Relaxed structures from a DFT study of S on Te's site in free-standing monolayer 2H-MoTe2

They can include metastable forms and reference structures, such as a clean host or a free molecule. Learned potentials proposed many of the starting structures, and made any amorphous part.

A slab (Mo36STe71, charge +2), relaxed in r2SCAN+rVV10:
108
Lattice="21.2375 0 0 -10.6187 18.3922 0 0 0 20" pbc="T T F"
Te -0.001 2.043 8.099
Te 3.535 2.048 8.259
Te 7.079 2.045 8.294
Te 10.617 2.044 8.304
Te 14.161 2.049 8.293
Te 17.703 2.046 8.259
Te -1.771 5.109 8.26
Te 1.772 5.104 8.26
Te 5.309 5.108 8.285
Te 8.848 5.113 8.302
Te 12.391 5.109 8.302
Te 15.925 5.109 8.284
Te -3.537 8.172 8.293
Te -0.002 8.179 8.275
Te 3.539 8.175 8.295
Te 7.082 8.173 8.302
Te 10.617 8.173 8.307
Te 14.158 8.177 8.302
Te -5.313 11.237 8.302
Te -1.771 11.243 8.297
Te 1.774 11.24 8.296
Te 5.31 11.237 8.304
Te 8.849 11.242 8.302
Te 12.391 11.239 8.302
Te -7.081 14.309 8.292
Te -3.537 14.304 8.297
Te -0.001 14.304 8.299
Te 3.54 14.307 8.297
Te 7.084 14.306 8.293
Te 10.617 14.301 8.283
Te -8.849 17.37 8.26
Te -5.306 17.366 8.276
Te -1.769 17.375 8.296
Te 1.773 17.371 8.297
Te 5.304 17.367 8.279
Te 8.852 17.374 8.258
Mo 0.003 0.095 10.012
Mo -1.684 3.02 10.013
Mo 1.679 3.014 10.016
Mo 3.533 0.012 10.055
Mo 14.168 0.007 10.089
Mo 17.705 0.006 10.057
Mo 5.292 3.065 10.079
Mo 8.842 3.073 10.099
Mo 12.392 3.066 10.099
Mo 15.952 3.066 10.078
Mo 0.005 6.119 10.055
Mo 3.532 6.117 10.079
Mo 7.068 6.126 10.097
Mo 10.622 6.125 10.103
Mo 14.166 6.132 10.097
Mo 17.699 6.114 10.079
Mo -5.302 9.188 10.098
Mo -1.762 9.193 10.088
Mo 1.758 9.188 10.089
Mo 5.311 9.186 10.098
Mo 8.848 9.202 10.103
Mo 12.386 9.196 10.103
Mo -7.08 12.273 10.098
Mo -3.545 12.26 10.097
Mo 0.005 12.255 10.096
Mo 3.54 12.267 10.098
Mo 7.079 12.266 10.098
Mo 10.623 12.266 10.096
Mo -5.31 15.332 10.088
Mo -1.771 15.335 10.096
Mo 1.767 15.327 10.096
Mo 5.319 15.331 10.089
Mo 8.863 15.347 10.078
Mo 12.373 15.338 10.078
Mo -3.553 18.389 10.089
Mo 0.003 18.387 10.098
S -0.005 2.04 11.434
Te 3.466 2.052 11.846
Te 17.773 2.051 11.846
Te -1.741 5.047 11.843
Te 1.741 5.042 11.846
Te -8.889 17.427 11.842
Te 8.892 17.432 11.845
Te 7.057 2.044 11.885
Te 10.617 2.043 11.894
Te 14.183 2.049 11.886
Te 5.289 5.097 11.888
Te 8.842 5.11 11.9
Te 12.398 5.107 11.899
Te 15.944 5.098 11.888
Te -0.002 8.144 11.88
Te -3.526 8.153 11.886
Te 3.527 8.156 11.885
Te 7.077 8.169 11.9
Te 10.617 8.173 11.901
Te 14.164 8.173 11.898
Te -5.312 11.238 11.895
Te -1.769 11.234 11.891
Te 1.772 11.23 11.893
Te 5.309 11.238 11.895
Te 8.85 11.25 11.899
Te 12.39 11.246 11.898
Te -7.092 14.328 11.886
Te -3.544 14.31 11.891
Te -0.002 14.304 11.893
Te 3.547 14.314 11.892
Te 7.096 14.325 11.886
Te 10.617 14.324 11.888
Te -5.337 17.383 11.879
Te -1.778 17.378 11.893
Te 1.781 17.374 11.892
Te 5.335 17.384 11.878

A slab (Mo36STe71, charge +1, net moment 1 μB), relaxed in r2SCAN+rVV10:
108
Lattice="21.2375 0 0 -10.6187 18.3922 0 0 0 20" pbc="T T F"
Te 0.001 2.044 8.102
Te 3.536 2.044 8.26
Te 7.075 2.046 8.295
Te 10.62 2.046 8.303
Te 14.16 2.043 8.297
Te 17.7 2.046 8.262
Te -1.77 5.103 8.26
Te 1.77 5.106 8.26
Te 5.313 5.11 8.284
Te 8.849 5.107 8.303
Te 12.387 5.11 8.303
Te 15.928 5.109 8.285
Te -3.541 8.172 8.295
Te 0.001 8.18 8.278
Te 3.539 8.17 8.294
Te 7.078 8.175 8.303
Te 10.62 8.175 8.306
Te 14.157 8.172 8.303
Te -5.31 11.239 8.303
Te -1.772 11.238 8.298
Te 1.769 11.241 8.299
Te 5.312 11.239 8.302
Te 8.848 11.238 8.303
Te 12.386 11.241 8.303
Te -7.083 14.305 8.295
Te -3.542 14.305 8.299
Te 0.001 14.306 8.301
Te 3.539 14.303 8.3
Te 7.08 14.308 8.297
Te 10.62 14.304 8.286
Te -8.855 17.373 8.261
Te -5.305 17.368 8.279
Te -1.77 17.37 8.3
Te 1.768 17.372 8.3
Te 5.305 17.367 8.278
Te 8.851 17.37 8.261
Mo -0.003 0.098 10.014
Mo -1.685 3.014 10.015
Mo 1.688 3.019 10.012
Mo 3.529 0.004 10.055
Mo 7.07 0.003 10.088
Mo 10.616 0.002 10.097
Mo 17.707 0.006 10.056
Mo 5.287 3.07 10.077
Mo 8.844 3.062 10.097
Mo 12.396 3.067 10.097
Mo 15.946 3.069 10.079
Mo -3.53 6.112 10.078
Mo -0.003 6.12 10.055
Mo 3.534 6.11 10.077
Mo 7.074 6.128 10.094
Mo 10.616 6.131 10.101
Mo 14.166 6.124 10.095
Mo -1.765 9.185 10.088
Mo 1.767 9.188 10.087
Mo 5.303 9.193 10.096
Mo 8.849 9.194 10.101
Mo 12.391 9.198 10.101
Mo 15.928 9.191 10.097
Mo -7.083 12.264 10.097
Mo -3.538 12.263 10.097
Mo -0.004 12.26 10.095
Mo 3.541 12.258 10.097
Mo 7.083 12.268 10.097
Mo 10.615 12.271 10.096
Mo -8.861 15.344 10.078
Mo -5.318 15.336 10.088
Mo -1.772 15.325 10.096
Mo 1.773 15.33 10.096
Mo 5.311 15.338 10.089
Mo 8.862 15.34 10.079
Mo 3.551 18.388 10.089
S 0.004 2.045 11.432
Te 3.468 2.05 11.842
Te 17.769 2.051 11.843
Te -1.739 5.042 11.843
Te 1.74 5.045 11.841
Te -8.893 17.431 11.842
Te 8.89 17.428 11.842
Te 7.053 2.047 11.882
Te 10.619 2.045 11.893
Te 14.182 2.044 11.883
Te 5.293 5.1 11.884
Te 8.842 5.105 11.894
Te 12.393 5.108 11.895
Te 15.947 5.099 11.885
Te 0.001 8.144 11.875
Te -3.53 8.153 11.881
Te 3.528 8.151 11.881
Te 7.072 8.171 11.893
Te 10.62 8.175 11.898
Te 14.162 8.168 11.895
Te -5.309 11.239 11.892
Te -1.77 11.228 11.889
Te 1.767 11.231 11.888
Te 5.311 11.239 11.893
Te 8.849 11.244 11.895
Te 12.385 11.247 11.895
Te -7.094 14.324 11.882
Te -3.549 14.311 11.889
Te 0.001 14.305 11.891
Te 3.546 14.308 11.889
Te 7.091 14.326 11.882
Te 10.62 14.326 11.886
Te -5.335 17.387 11.876
Te -1.78 17.373 11.889
Te 1.776 17.376 11.889
Te 5.336 17.385 11.879

A slab (Mo36STe71), relaxed in r2SCAN+rVV10:
108
Lattice="21.2375 0 0 -10.6187 18.3922 0 0 0 20" pbc="T T F"
Te 0 2.044 8.1
Te 3.538 2.046 8.26
Te 7.078 2.045 8.298
Te 10.619 2.046 8.303
Te 14.159 2.046 8.297
Te 17.699 2.046 8.26
Te -1.771 5.106 8.26
Te 1.771 5.106 8.26
Te 5.312 5.111 8.284
Te 8.85 5.11 8.307
Te 12.387 5.11 8.307
Te 15.925 5.111 8.284
Te -3.541 8.172 8.298
Te 0 8.181 8.277
Te 3.54 8.172 8.297
Te 7.08 8.175 8.307
Te 10.619 8.175 8.308
Te 14.157 8.175 8.307
Te -5.311 11.239 8.304
Te -1.771 11.24 8.302
Te 1.771 11.24 8.301
Te 5.311 11.239 8.303
Te 8.85 11.24 8.306
Te 12.389 11.239 8.307
Te -7.081 14.306 8.298
Te -3.539 14.304 8.302
Te 0 14.305 8.301
Te 3.539 14.304 8.301
Te 7.082 14.306 8.297
Te 10.62 14.303 8.284
Te -8.851 17.371 8.26
Te -5.303 17.367 8.278
Te -1.769 17.371 8.302
Te 1.768 17.371 8.301
Te 5.303 17.367 8.276
Te 8.852 17.372 8.259
Mo 0 0.096 10.01
Mo -1.687 3.017 10.01
Mo 1.687 3.018 10.01
Mo 3.533 0.005 10.052
Mo 7.068 -0.001 10.088
Mo 10.619 0.003 10.097
Mo 14.169 -0.001 10.086
Mo 17.705 0.004 10.051
Mo 5.29 3.071 10.076
Mo 8.845 3.065 10.097
Mo 12.392 3.065 10.097
Mo 15.948 3.071 10.076
Mo 0 6.122 10.052
Mo 3.534 6.11 10.076
Mo 7.071 6.127 10.096
Mo 10.618 6.133 10.103
Mo 14.166 6.127 10.096
Mo 17.703 6.111 10.076
Mo -5.307 9.194 10.098
Mo -1.764 9.186 10.087
Mo 1.763 9.187 10.087
Mo 5.307 9.194 10.097
Mo 8.851 9.196 10.102
Mo 12.387 9.196 10.103
Mo -7.08 12.266 10.098
Mo -3.542 12.26 10.097
Mo 0 12.261 10.096
Mo 3.542 12.26 10.096
Mo 7.08 12.266 10.096
Mo 10.619 12.272 10.095
Mo -5.314 15.337 10.088
Mo -1.769 15.326 10.096
Mo 1.77 15.326 10.095
Mo 5.314 15.337 10.086
Mo 8.864 15.342 10.075
Mo 12.375 15.342 10.076
S 0 2.044 11.426
Te 17.768 2.05 11.836
Te 3.469 2.05 11.837
Te -1.74 5.044 11.836
Te 1.74 5.044 11.837
Te -8.89 17.43 11.837
Te 8.89 17.43 11.836
Te 7.055 2.045 11.879
Te 10.619 2.045 11.892
Te 14.183 2.045 11.878
Te 5.292 5.099 11.883
Te 8.843 5.107 11.892
Te 12.395 5.107 11.892
Te 15.946 5.099 11.883
Te 0 8.144 11.874
Te -3.529 8.152 11.878
Te 3.529 8.152 11.878
Te 7.074 8.171 11.892
Te 10.619 8.175 11.9
Te 14.163 8.17 11.893
Te -5.31 11.239 11.893
Te -1.769 11.23 11.886
Te 1.77 11.23 11.885
Te 5.31 11.24 11.892
Te 8.85 11.247 11.892
Te 12.387 11.247 11.892
Te -7.093 14.326 11.879
Te -3.547 14.31 11.886
Te 0.001 14.305 11.891
Te 3.547 14.31 11.885
Te 7.093 14.326 11.877
Te 10.619 14.327 11.883
Te -5.335 17.386 11.875
Te -1.778 17.374 11.886
Te 1.778 17.374 11.885
Te 5.335 17.386 11.873

A slab (Mo36STe71), relaxed in HSE06:
108
Lattice="21.0747 0 0 -10.5374 18.2512 0 0 0 20" pbc="T T F"
Te 0 2.029 8.112
Te 3.51 2.029 8.266
Te 7.023 2.029 8.302
Te 10.537 2.03 8.308
Te 14.052 2.029 8.303
Te 17.564 2.029 8.266
Te -1.756 5.067 8.268
Te 1.756 5.067 8.267
Te 5.271 5.072 8.288
Te 8.782 5.071 8.31
Te 12.293 5.071 8.31
Te 15.804 5.071 8.289
Te -3.513 8.109 8.304
Te 0 8.12 8.283
Te 3.512 8.109 8.303
Te 7.026 8.112 8.31
Te 10.538 8.112 8.31
Te 14.049 8.112 8.311
Te -5.27 11.153 8.308
Te -1.757 11.154 8.308
Te 1.757 11.154 8.308
Te 5.27 11.153 8.308
Te 8.781 11.153 8.31
Te 12.294 11.153 8.31
Te -7.026 14.197 8.302
Te -3.512 14.194 8.307
Te 0 14.195 8.307
Te 3.512 14.193 8.307
Te 7.026 14.196 8.301
Te 10.538 14.193 8.286
Te -8.782 17.239 8.265
Te -5.26 17.233 8.281
Te -1.754 17.237 8.307
Te 1.755 17.237 8.307
Te 5.26 17.233 8.281
Te 8.783 17.239 8.264
Mo 3.508 0.003 10.05
Mo 17.566 0.003 10.05
Mo 0 0.095 10.008
Mo -1.674 2.994 10.011
Mo 1.674 2.994 10.011
Mo 7.014 -0.001 10.084
Mo 10.537 0.004 10.095
Mo 14.061 -0.001 10.085
Mo 5.249 3.049 10.073
Mo 8.778 3.042 10.094
Mo 12.297 3.041 10.094
Mo 15.826 3.049 10.074
Mo 0 6.078 10.052
Mo 3.508 6.062 10.074
Mo 7.017 6.079 10.092
Mo 10.537 6.086 10.099
Mo 14.058 6.079 10.092
Mo 17.566 6.063 10.075
Mo -5.267 9.123 10.095
Mo -1.75 9.116 10.086
Mo 1.75 9.116 10.086
Mo 5.267 9.123 10.094
Mo 8.783 9.126 10.098
Mo 12.292 9.125 10.099
Mo -7.026 12.171 10.094
Mo -3.516 12.166 10.095
Mo 0 12.167 10.095
Mo 3.516 12.166 10.095
Mo 7.027 12.171 10.093
Mo 10.537 12.177 10.091
Mo -5.273 15.22 10.085
Mo -1.756 15.209 10.094
Mo 1.756 15.209 10.094
Mo 5.273 15.219 10.085
Mo 8.797 15.224 10.071
Mo 12.278 15.224 10.072
S 0 2.026 11.424
Te 3.444 2.033 11.827
Te 17.631 2.033 11.827
Te -1.727 5.006 11.829
Te 1.727 5.006 11.828
Te -8.821 17.296 11.826
Te 8.821 17.294 11.825
Te 7 2.03 11.867
Te 10.537 2.03 11.882
Te 14.074 2.03 11.868
Te 5.252 5.06 11.873
Te 8.775 5.068 11.881
Te 12.299 5.068 11.881
Te 15.822 5.06 11.874
Te -3.502 8.089 11.869
Te 0 8.084 11.867
Te 3.503 8.089 11.868
Te 7.021 8.108 11.881
Te 10.537 8.112 11.888
Te 14.054 8.108 11.882
Te -1.756 11.145 11.877
Te 1.756 11.145 11.877
Te -5.271 11.153 11.883
Te 5.271 11.153 11.882
Te 8.783 11.161 11.881
Te 12.292 11.161 11.881
Te -7.04 14.217 11.867
Te -3.52 14.2 11.877
Te 0 14.195 11.883
Te 3.52 14.2 11.877
Te 7.04 14.216 11.866
Te 10.537 14.216 11.872
Te -1.764 17.242 11.876
Te 1.764 17.242 11.876
Te -5.292 17.252 11.865
Te 5.293 17.251 11.865

A slab (Mo36STe71, charge -1, net moment 1 μB), relaxed in r2SCAN+rVV10:
108
Lattice="21.2375 0 0 -10.6187 18.3922 0 0 0 20" pbc="T T F"
Te 0.008 2.043 8.101
Te 3.545 2.044 8.263
Te 7.085 2.043 8.301
Te 10.625 2.044 8.309
Te 14.165 2.044 8.301
Te 17.707 2.046 8.265
Te -1.765 5.106 8.265
Te 1.777 5.106 8.264
Te 5.317 5.109 8.292
Te 8.856 5.108 8.312
Te 12.394 5.108 8.312
Te 15.932 5.109 8.291
Te -3.533 8.171 8.302
Te 0.006 8.181 8.285
Te 3.546 8.172 8.302
Te 7.086 8.174 8.312
Te 10.625 8.173 8.313
Te 14.164 8.173 8.313
Te -5.304 11.238 8.312
Te -1.764 11.24 8.308
Te 1.777 11.239 8.308
Te 5.317 11.238 8.309
Te 8.855 11.238 8.311
Te 12.395 11.238 8.312
Te -7.074 14.304 8.301
Te -3.532 14.302 8.308
Te 0.007 14.304 8.307
Te 3.546 14.303 8.307
Te 7.087 14.304 8.3
Te 10.625 14.301 8.289
Te -8.845 17.369 8.264
Te -5.296 17.365 8.283
Te -1.762 17.369 8.307
Te 1.775 17.37 8.307
Te 5.31 17.366 8.283
Te 8.859 17.37 8.264
Mo 0.007 0.098 10.01
Mo -1.677 3.015 10.011
Mo 1.693 3.016 10.01
Mo 3.538 0.004 10.053
Mo 7.076 -0.001 10.09
Mo 10.625 0.001 10.1
Mo 14.176 0 10.089
Mo 17.714 0.004 10.053
Mo 5.296 3.065 10.078
Mo 8.851 3.062 10.1
Mo 12.399 3.062 10.1
Mo 15.952 3.067 10.078
Mo -3.527 6.112 10.079
Mo 0.007 6.12 10.055
Mo 3.537 6.113 10.079
Mo 7.078 6.125 10.098
Mo 10.625 6.131 10.105
Mo 14.172 6.125 10.098
Mo -5.298 9.19 10.101
Mo -1.76 9.187 10.091
Mo 1.771 9.186 10.091
Mo 5.311 9.192 10.1
Mo 8.856 9.194 10.105
Mo 12.394 9.194 10.105
Mo -7.074 12.267 10.1
Mo -3.534 12.26 10.101
Mo 0.007 12.261 10.1
Mo 3.548 12.26 10.1
Mo 7.086 12.265 10.099
Mo 10.624 12.269 10.097
Mo -8.854 15.339 10.077
Mo -5.308 15.333 10.09
Mo -1.762 15.326 10.099
Mo 1.777 15.326 10.099
Mo 5.321 15.334 10.089
Mo 8.867 15.34 10.077
S 0.008 2.043 11.426
Te 3.474 2.048 11.835
Te 17.776 2.05 11.834
Te -1.734 5.042 11.836
Te 1.746 5.042 11.836
Te -8.884 17.427 11.834
Te 8.898 17.428 11.834
Te 7.061 2.043 11.879
Te 10.625 2.043 11.892
Te 14.189 2.044 11.879
Te 5.296 5.097 11.88
Te 8.849 5.105 11.892
Te 12.401 5.105 11.892
Te 15.953 5.097 11.882
Te 0.006 8.143 11.873
Te -3.522 8.151 11.88
Te 3.535 8.151 11.879
Te 7.08 8.169 11.892
Te 10.625 8.174 11.899
Te 14.17 8.169 11.892
Te -5.304 11.238 11.891
Te -1.762 11.23 11.887
Te 1.776 11.229 11.887
Te 5.317 11.239 11.892
Te 8.856 11.246 11.891
Te 12.393 11.246 11.892
Te -7.086 14.325 11.879
Te -3.54 14.31 11.887
Te 0.008 14.305 11.892
Te 3.555 14.31 11.886
Te 7.099 14.325 11.878
Te 10.625 14.325 11.88
Te -5.329 17.384 11.872
Te -1.772 17.374 11.886
Te 1.785 17.374 11.885
Te 5.344 17.385 11.871

A slab (Mo36STe71, charge -2), relaxed in r2SCAN+rVV10:
108
Lattice="21.2375 0 0 -10.6187 18.3922 0 0 0 20" pbc="T T F"
Te 0 2.042 8.101
Te 3.537 2.046 8.267
Te 7.077 2.042 8.302
Te 10.618 2.043 8.315
Te 14.157 2.042 8.3
Te 17.698 2.045 8.268
Te -1.773 5.105 8.267
Te 1.771 5.105 8.267
Te 5.309 5.108 8.297
Te 8.849 5.107 8.317
Te 12.386 5.107 8.317
Te 15.926 5.108 8.297
Te -3.541 8.172 8.301
Te -0.001 8.179 8.288
Te 3.539 8.172 8.301
Te 7.078 8.173 8.318
Te 10.617 8.172 8.316
Te 14.157 8.173 8.317
Te -5.312 11.237 8.315
Te -1.771 11.239 8.311
Te 1.769 11.238 8.311
Te 5.309 11.237 8.315
Te 8.847 11.236 8.316
Te 12.388 11.237 8.317
Te -7.08 14.303 8.301
Te -3.54 14.303 8.312
Te -0.002 14.303 8.308
Te 3.537 14.302 8.31
Te 7.078 14.302 8.301
Te 10.618 14.301 8.297
Te -8.854 17.368 8.267
Te -5.305 17.366 8.289
Te -1.77 17.369 8.311
Te 1.768 17.369 8.311
Te 5.302 17.365 8.288
Te 8.851 17.367 8.267
Mo 0 0.1 10.01
Mo -1.681 3.013 10.01
Mo 1.681 3.014 10.01
Mo 3.527 0.005 10.054
Mo 7.069 0.003 10.09
Mo 10.617 -0.001 10.101
Mo 14.166 0.004 10.09
Mo 17.707 0.004 10.053
Mo 5.294 3.062 10.079
Mo 8.839 3.059 10.101
Mo 12.397 3.058 10.101
Mo 15.94 3.062 10.079
Mo -3.532 6.119 10.079
Mo -0.001 6.117 10.054
Mo 3.53 6.117 10.079
Mo 7.071 6.124 10.099
Mo 10.617 6.133 10.107
Mo 14.164 6.125 10.099
Mo -5.302 9.189 10.101
Mo -1.77 9.185 10.09
Mo 1.769 9.184 10.09
Mo 5.299 9.189 10.101
Mo 8.852 9.192 10.107
Mo 12.383 9.191 10.107
Mo -7.082 12.27 10.101
Mo -3.541 12.259 10.101
Mo -0.002 12.263 10.099
Mo 3.539 12.259 10.101
Mo 7.079 12.269 10.101
Mo 10.617 12.267 10.099
Mo -8.856 15.338 10.079
Mo -5.32 15.331 10.09
Mo -1.768 15.324 10.099
Mo 1.765 15.323 10.099
Mo 5.316 15.33 10.09
Mo 8.852 15.337 10.079
S -0.001 2.043 11.425
Te 17.769 2.05 11.831
Te 3.466 2.051 11.832
Te -1.741 5.041 11.832
Te 1.74 5.041 11.832
Te -8.893 17.427 11.832
Te 8.891 17.427 11.831
Te 7.053 2.042 11.88
Te 10.618 2.042 11.888
Te 14.182 2.042 11.881
Te 5.288 5.095 11.877
Te 8.841 5.104 11.89
Te 12.394 5.103 11.889
Te 15.947 5.096 11.876
Te -0.001 8.141 11.868
Te -3.529 8.151 11.88
Te 3.527 8.151 11.881
Te 7.072 8.169 11.889
Te 10.617 8.172 11.899
Te 14.163 8.168 11.89
Te -5.311 11.238 11.888
Te -1.77 11.228 11.884
Te 1.767 11.228 11.883
Te 5.309 11.238 11.888
Te 8.848 11.245 11.89
Te 12.387 11.245 11.889
Te -7.092 14.324 11.881
Te -3.549 14.31 11.883
Te -0.002 14.303 11.891
Te 3.545 14.309 11.884
Te 7.09 14.323 11.88
Te 10.617 14.326 11.876
Te -5.339 17.385 11.868
Te -1.78 17.373 11.884
Te 1.778 17.373 11.883
Te 5.336 17.384 11.868

A slab (Mo36STe71), relaxed in rev-vdW-DF2:
108
Lattice="21.2289 0 0 -10.6145 18.3848 0 0 0 20" pbc="T T F"
Te 0 2.043 8.087
Te 3.538 2.045 8.244
Te 17.692 2.045 8.243
Te -1.771 5.104 8.244
Te 1.77 5.104 8.244
Te -8.847 17.364 8.244
Te 8.848 17.364 8.243
Te 7.075 2.044 8.281
Te 10.614 2.045 8.288
Te 14.154 2.044 8.281
Te 5.31 5.108 8.269
Te 8.846 5.108 8.29
Te 12.383 5.108 8.29
Te 15.919 5.108 8.269
Te -3.539 8.169 8.281
Te 0 8.178 8.262
Te 3.539 8.168 8.281
Te 7.077 8.171 8.29
Te 10.614 8.172 8.292
Te 14.152 8.171 8.29
Te -5.309 11.234 8.289
Te -1.77 11.235 8.285
Te 1.77 11.235 8.285
Te 5.309 11.234 8.287
Te 8.846 11.235 8.289
Te 12.384 11.235 8.29
Te -7.078 14.3 8.282
Te -3.538 14.297 8.286
Te 0 14.299 8.285
Te 3.538 14.298 8.284
Te 7.079 14.3 8.28
Te 10.615 14.297 8.269
Te -5.3 17.36 8.262
Te -1.768 17.364 8.286
Te 1.768 17.364 8.285
Te 5.301 17.36 8.261
Mo 0 0.095 10.01
Mo -1.687 3.016 10.01
Mo 1.687 3.017 10.01
Mo 3.531 0.005 10.051
Mo 7.066 0 10.087
Mo 10.614 0.002 10.096
Mo 14.163 -0.001 10.086
Mo 17.698 0.004 10.05
Mo 5.288 3.069 10.076
Mo 8.841 3.064 10.097
Mo 12.388 3.064 10.096
Mo 15.941 3.068 10.076
Mo 0 6.118 10.051
Mo 3.532 6.108 10.076
Mo 7.069 6.124 10.095
Mo 10.614 6.13 10.102
Mo 14.16 6.124 10.095
Mo 17.697 6.108 10.076
Mo -5.305 9.189 10.097
Mo -1.764 9.183 10.087
Mo 1.763 9.183 10.086
Mo 5.304 9.189 10.096
Mo 8.846 9.193 10.101
Mo 12.383 9.192 10.102
Mo -7.078 12.261 10.097
Mo -3.54 12.255 10.097
Mo 0 12.255 10.095
Mo 3.54 12.255 10.095
Mo 7.078 12.261 10.096
Mo 10.614 12.266 10.095
Mo -5.311 15.33 10.087
Mo -1.769 15.32 10.095
Mo 1.77 15.32 10.094
Mo 5.312 15.33 10.085
Mo 8.859 15.337 10.075
Mo 12.371 15.336 10.076
S 0 2.043 11.437
Te 3.468 2.049 11.852
Te 7.052 2.044 11.894
Te 10.614 2.044 11.906
Te 14.177 2.044 11.893
Te 17.762 2.049 11.851
Te -1.739 5.042 11.852
Te 1.739 5.042 11.852
Te 5.29 5.097 11.897
Te 8.839 5.105 11.907
Te 12.389 5.105 11.907
Te 15.939 5.096 11.897
Te -3.527 8.148 11.893
Te 0 8.14 11.888
Te 3.527 8.149 11.893
Te 7.071 8.167 11.907
Te 10.614 8.172 11.913
Te 14.157 8.167 11.907
Te -5.308 11.234 11.907
Te -1.768 11.225 11.901
Te 1.769 11.226 11.9
Te 5.308 11.235 11.905
Te 8.846 11.243 11.907
Te 12.382 11.242 11.907
Te -7.09 14.32 11.894
Te -3.545 14.304 11.901
Te 0 14.299 11.905
Te 3.546 14.304 11.9
Te 7.09 14.32 11.892
Te 10.614 14.32 11.897
Te -8.887 17.423 11.852
Te -5.333 17.379 11.889
Te -1.777 17.367 11.901
Te 1.778 17.367 11.9
Te 5.333 17.378 11.887
Te 8.886 17.423 11.851
